Relaxed structures: I-4 Ni3P(100) on P-4m2 AlInP2(100) [zincblende (110)]

3 cells of Ni3P(100) on 5 of AlInP2(100), with [01-1] along [02-1]; the film is strained by +3.2% and −3.8% in the plane and +0.9% along its normal. The learned potential PET-MAD placed the film on the substrate, for up to three pairs of terminations. DFT then relaxed up to 6 Å on each side of the interface, with the rest of the substrate held and the rest of the film rigid, and the same atoms of each slab alone.

The interface (25 Al, 25 In, 108 Ni and 86 P atoms), relaxed in r2SCAN+rVV10:
244
Lattice="-7.9992 5.688 0 -3.9996 -11.3759 0 0 0 46.08" pbc="T T F"
P -6.004 -7.439 6.932
P -10.004 -1.751 6.932
P -6.004 -1.75 6.932
P -2.005 -1.751 6.932
P -6.004 3.937 6.932
In -8.005 -6.11 7.514
In -4.005 -6.11 7.514
In -8.005 -0.422 7.514
In -4.005 -0.422 7.514
In -8.005 5.266 7.514
Al -5.999 -8.556 9.021
Al -9.998 -2.868 9.021
Al -5.999 -2.868 9.021
Al -1.999 -2.868 9.021
Al -5.999 2.82 9.021
P -4 -9.848 9.07
P -8 -4.16 9.07
P -4 -4.16 9.07
P -8 1.528 9.07
P -4 1.528 9.07
P -5.998 -7.271 11.063
In -7.997 -5.705 11.11
In -3.997 -5.706 11.11
P -9.998 -1.583 11.063
P -5.998 -1.583 11.063
P -1.998 -1.583 11.063
In -7.997 -0.017 11.11
In -3.997 -0.018 11.11
P -5.998 4.105 11.063
In -7.997 5.67 11.11
P -4 -9.826 13.078
Al -5.999 -8.532 13.078
P -7.999 -4.138 13.078
P -4 -4.138 13.078
Al -9.999 -2.844 13.078
Al -5.999 -2.844 13.078
Al -2 -2.844 13.078
P -7.999 1.55 13.078
P -4 1.55 13.078
Al -5.999 2.844 13.078
P -5.999 -7.238 15.078
In -7.999 -5.688 15.078
In -4 -5.688 15.078
P -9.999 -1.55 15.078
P -5.999 -1.55 15.078
P -2 -1.55 15.078
In -7.999 0 15.078
In -4 0 15.078
In 0 0 15.078
P -5.999 4.138 15.078
P -4 -9.826 17.078
Al -5.999 -8.532 17.078
P -7.999 -4.138 17.078
P -4 -4.138 17.078
Al -9.999 -2.844 17.078
Al -5.999 -2.844 17.078
Al -2 -2.844 17.078
P -7.999 1.55 17.078
P -4 1.55 17.078
Al -5.999 2.844 17.078
P -5.999 -7.238 19.078
In -7.999 -5.688 19.078
In -4 -5.688 19.078
P -9.999 -1.55 19.078
P -5.999 -1.55 19.078
P -2 -1.55 19.078
In -7.999 0 19.078
In -4 0 19.078
In 0 0 19.078
P -5.999 4.138 19.078
P -3.984 -4.124 21.042
Al -9.977 -2.932 21.022
Al -6.038 -2.923 21.005
P -3.999 1.624 21.006
P -4.014 -9.854 21.142
Al -5.995 -8.52 21.082
Al -1.968 -2.831 21.113
P -7.966 1.573 21.095
Al -5.992 2.916 21.108
P -8.001 -4.246 21.179
In -4.045 -5.807 22.916
P -9.983 -1.558 22.923
P -5.931 -1.55 22.874
In -3.916 -0.02 22.862
In -7.957 -0.062 23.041
P -6.076 -7.293 23.132
P -1.942 -1.525 23.137
P -5.954 4.218 23.122
In -3.977 -11.283 23.274
In -7.961 -5.548 23.448
P -4.042 -4.276 24.869
Al -6.197 2.683 24.892
Al -5.683 -2.451 25.045
P -4.74 0.814 25.038
P -8.346 1.537 25.029
Al -10 -2.457 25.062
Al -2.341 -2.656 25.199
Al -5.91 -8.269 25.299
P -7.588 -3.761 25.393
P -11.444 -4.324 25.485
Ni -3.924 -7.775 26.467
Ni -7.841 -0.094 26.491
P -3.592 -5.628 26.623
Ni -4.889 -0.72 26.563
Ni -3.722 1.901 26.558
Ni -5.165 -10.069 26.707
P -7.61 -7.401 26.849
Ni -8.634 -2.513 26.855
Ni -5.81 -6.109 26.999
Ni -1.731 -4.191 27.022
P -7.288 1.889 27.13
Ni -5.802 3.499 27.129
Ni -11.078 -5.626 27.354
Ni -2.954 -2.066 27.524
Ni -6.913 -4.014 27.579
P -1.371 -0.603 27.614
P -5.276 -2.48 27.714
P -9.344 -4.342 27.797
Ni -9.883 -0.844 27.925
Ni -5.867 -8.337 28.113
Ni -5.63 0.97 28.147
Ni -4.135 -4.264 28.323
Ni -8.189 -6.077 28.442
Ni -11.125 -3.227 28.418
Ni -7.035 -1.35 28.393
Ni -3.079 0.523 28.369
Ni -8.151 3.436 28.389
Ni -4.263 -6.64 28.846
Ni -8.23 0.932 28.892
Ni -4.253 2.882 28.914
P -2.12 -3.454 29.113
P -6.088 -5.358 29.155
P -6.167 4.205 29.196
Ni -4.73 -10.577 29.29
Ni -8.7 -2.92 29.323
Ni -4.66 -1.095 29.301
Ni -10.055 -5.13 29.822
Ni -6.02 -3.269 29.806
Ni -2.034 -1.373 29.807
P -6.503 -9.355 29.906
P -10.501 -1.724 29.879
P -6.476 0.126 29.94
Ni -6.548 -7.124 30.307
Ni -2.535 -5.247 30.265
Ni -6.526 2.344 30.284
Ni -4.427 -8.485 30.586
Ni -8.405 -0.885 30.607
Ni -4.398 0.987 30.599
Ni -7.75 -4.93 30.716
Ni -3.734 -3.062 30.701
Ni -7.766 4.552 30.733
Ni -8.909 -7.235 31.035
Ni -4.896 -5.345 31.025
Ni -8.916 2.235 31.01
P -11.606 -4.76 31.346
P -7.59 -2.877 31.342
P -3.583 -1 31.343
Ni -9.926 -3.206 31.484
Ni -5.913 -1.335 31.492
Ni -1.921 0.57 31.496
Ni -7.061 -8.716 32.085
Ni -3.061 -6.82 32.085
Ni -7.061 0.764 32.085
P -5.338 -7.189 32.19
P -9.337 0.395 32.19
P -5.338 2.291 32.19
Ni -9.824 -5.568 32.468
Ni -5.824 -3.672 32.468
Ni -1.824 -1.776 32.468
Ni -7.124 -6.083 32.769
Ni -3.125 -4.187 32.769
Ni -7.124 3.397 32.769
Ni -4.152 -8.957 32.986
Ni -8.151 -1.373 32.986
Ni -4.152 0.523 32.986
Ni -8.274 -3.825 33.256
Ni -4.275 -1.929 33.256
Ni -0.275 -0.033 33.256
P -10.103 -2.482 33.648
P -6.103 -0.586 33.648
P -2.104 1.31 33.648
Ni -8.724 -7.68 33.732
Ni -4.724 -5.784 33.732
Ni -8.724 1.8 33.732
Ni -6.061 -7.943 34.274
P -10.497 -6.52 34.331
P -6.497 -4.624 34.331
P -2.498 -2.728 34.331
Ni -10.061 -0.359 34.274
Ni -6.061 1.537 34.274
Ni -10.5 -4.313 34.698
Ni -6.5 -2.417 34.698
Ni -2.501 -0.521 34.698
Ni -8.379 -5.671 35.034
Ni -4.379 -3.775 35.034
Ni -8.379 3.809 35.034
Ni -3.751 -7.711 35.156
Ni -7.751 -0.127 35.156
Ni -3.751 1.769 35.156
Ni -4.87 -10.074 35.427
Ni -8.87 -2.49 35.427
Ni -4.87 -0.594 35.427
P -7.549 -7.574 35.876
P -3.549 -5.678 35.876
P -7.549 1.906 35.876
Ni -5.858 -6.044 35.997
Ni -1.858 -4.148 35.997
Ni -5.858 3.436 35.997
Ni -11.071 -5.897 36.456
Ni -7.072 -4.001 36.456
Ni -3.072 -2.105 36.456
P -9.329 -4.367 36.587
P -5.329 -2.471 36.587
P -1.33 -0.575 36.587
Ni -5.762 -8.45 36.876
Ni -9.761 -0.866 36.876
Ni -5.762 1.03 36.876
Ni -11.099 -3.199 37.101
Ni -7.1 -1.303 37.101
Ni -3.1 0.593 37.101
Ni -8.118 -6.019 37.514
Ni -4.119 -4.123 37.514
Ni -8.118 3.461 37.514
Ni -4.194 -6.591 37.764
Ni -8.193 0.993 37.764
Ni -4.194 2.889 37.764
Ni -4.722 -10.55 38.041
Ni -8.722 -2.966 38.041
Ni -4.722 -1.07 38.041
P -10.016 -7.092 38.222
P -6.016 -5.196 38.222
P -2.017 -3.3 38.222
Ni -10.261 -4.971 38.54
Ni -6.261 -3.075 38.54
Ni -2.261 -1.179 38.54
Ni -6.354 -7.202 38.844
Ni -2.355 -5.306 38.844
Ni -6.354 2.278 38.844
P -6.415 -9.454 38.875
P -10.415 -1.87 38.875
P -6.415 0.026 38.875
Ni -4.321 -8.548 39.171
Ni -8.321 -0.964 39.171
Ni -4.321 0.932 39.171

The strained slab of I-4 Ni3P(100) alone (108 Ni and 36 P atoms), relaxed in r2SCAN+rVV10:
144
Lattice="-7.9992 5.688 0 -3.9996 -11.3759 0 0 0 25.6" pbc="T T F"
Ni -3.78 -7.746 6.555
Ni -7.78 -0.162 6.555
Ni -3.782 1.734 6.554
P -7.413 -7.597 6.708
P -3.413 -5.701 6.708
P -7.413 1.883 6.708
Ni -4.897 -10.044 6.753
Ni -8.899 -2.46 6.753
Ni -4.899 -0.564 6.753
Ni -5.769 -6.119 6.978
Ni -1.769 -4.223 6.978
Ni -5.769 3.361 6.979
P -9.29 -4.387 7.439
P -5.291 -2.492 7.439
P -1.291 -0.595 7.438
Ni -10.976 -5.83 7.553
Ni -6.977 -3.934 7.553
Ni -2.977 -2.038 7.552
Ni -5.772 -8.371 7.994
Ni -9.772 -0.787 7.994
Ni -5.772 1.109 7.994
Ni -8.164 -6.111 8.173
Ni -4.165 -4.216 8.173
Ni -8.165 3.369 8.173
Ni -11.036 -3.345 8.266
Ni -7.036 -1.449 8.266
Ni -3.037 0.448 8.266
Ni -4.188 -6.625 8.757
Ni -8.187 0.959 8.757
Ni -4.188 2.855 8.757
P -6.087 -5.348 9.015
P -2.088 -3.452 9.015
P -6.087 4.132 9.015
Ni -4.689 -10.617 9.194
Ni -8.689 -3.033 9.194
Ni -4.689 -1.137 9.194
Ni -9.98 -5.173 9.725
Ni -5.98 -3.277 9.725
Ni -1.981 -1.381 9.725
P -6.467 -9.384 9.794
P -10.466 -1.8 9.794
P -6.467 0.096 9.794
Ni -6.501 -7.158 10.152
Ni -2.501 -5.262 10.152
Ni -6.501 2.322 10.152
Ni -4.38 -8.514 10.46
Ni -8.379 -0.93 10.46
Ni -4.379 0.966 10.46
Ni -7.695 -4.982 10.575
Ni -3.696 -3.086 10.576
Ni -7.695 4.498 10.575
Ni -8.879 -7.27 10.899
Ni -4.879 -5.375 10.899
Ni -8.879 2.21 10.899
P -11.566 -4.816 11.216
P -7.567 -2.92 11.216
P -3.567 -1.024 11.216
Ni -9.898 -3.255 11.38
Ni -5.898 -1.359 11.38
Ni -1.898 0.537 11.38
Ni -7.032 -8.747 11.958
Ni -3.032 -6.851 11.958
Ni -7.032 0.733 11.958
P -5.309 -7.22 12.063
P -9.309 0.364 12.063
P -5.309 2.26 12.063
Ni -9.795 -5.598 12.341
Ni -5.795 -3.702 12.341
Ni -1.796 -1.806 12.341
Ni -7.096 -6.114 12.642
Ni -3.096 -4.218 12.642
Ni -7.096 3.366 12.642
Ni -4.123 -8.987 12.859
Ni -8.123 -1.403 12.859
Ni -4.123 0.493 12.859
Ni -8.246 -3.855 13.128
Ni -4.246 -1.959 13.128
Ni -0.246 -0.063 13.128
P -10.074 -2.513 13.521
P -6.075 -0.617 13.521
P -2.075 1.28 13.521
Ni -8.695 -7.711 13.604
Ni -4.696 -5.815 13.604
Ni -8.695 1.769 13.604
Ni -6.033 -7.973 14.147
Ni -10.032 -0.39 14.147
Ni -6.033 1.506 14.147
P -10.468 -6.55 14.204
P -6.469 -4.654 14.204
P -2.469 -2.758 14.204
Ni -10.471 -4.344 14.57
Ni -6.472 -2.448 14.57
Ni -2.472 -0.552 14.57
Ni -8.35 -5.702 14.907
Ni -4.351 -3.806 14.907
Ni -8.35 3.778 14.907
Ni -3.722 -7.742 15.028
Ni -7.722 -0.158 15.028
Ni -3.722 1.738 15.028
Ni -4.842 -10.105 15.299
Ni -8.841 -2.521 15.299
Ni -4.842 -0.625 15.299
P -7.52 -7.605 15.748
P -3.521 -5.709 15.748
P -7.52 1.875 15.748
Ni -5.829 -6.074 15.869
Ni -1.829 -4.178 15.869
Ni -5.829 3.406 15.869
Ni -11.042 -5.927 16.328
Ni -7.043 -4.031 16.328
Ni -3.043 -2.135 16.328
P -9.3 -4.397 16.46
P -5.301 -2.502 16.46
P -1.301 -0.606 16.46
Ni -5.733 -8.48 16.748
Ni -9.733 -0.897 16.748
Ni -5.733 0.999 16.748
Ni -11.071 -3.23 16.974
Ni -7.071 -1.334 16.974
Ni -3.071 0.562 16.974
Ni -8.089 -6.05 17.387
Ni -4.09 -4.154 17.387
Ni -8.089 3.43 17.387
Ni -4.165 -6.622 17.637
Ni -8.164 0.962 17.637
Ni -4.165 2.858 17.637
Ni -4.693 -10.581 17.914
Ni -8.693 -2.997 17.914
Ni -4.693 -1.101 17.914
P -5.987 -5.227 18.094
P -1.988 -3.331 18.094
P -5.987 4.253 18.094
Ni -10.232 -5.001 18.413
Ni -6.232 -3.105 18.413
Ni -2.233 -1.209 18.413
P -6.386 -9.485 18.747
Ni -6.325 -7.233 18.717
Ni -2.326 -5.337 18.717
P -10.386 -1.901 18.747
P -6.386 -0.005 18.747
Ni -6.325 2.247 18.717
Ni -4.293 -8.579 19.044
Ni -8.292 -0.995 19.044
Ni -4.293 0.901 19.044
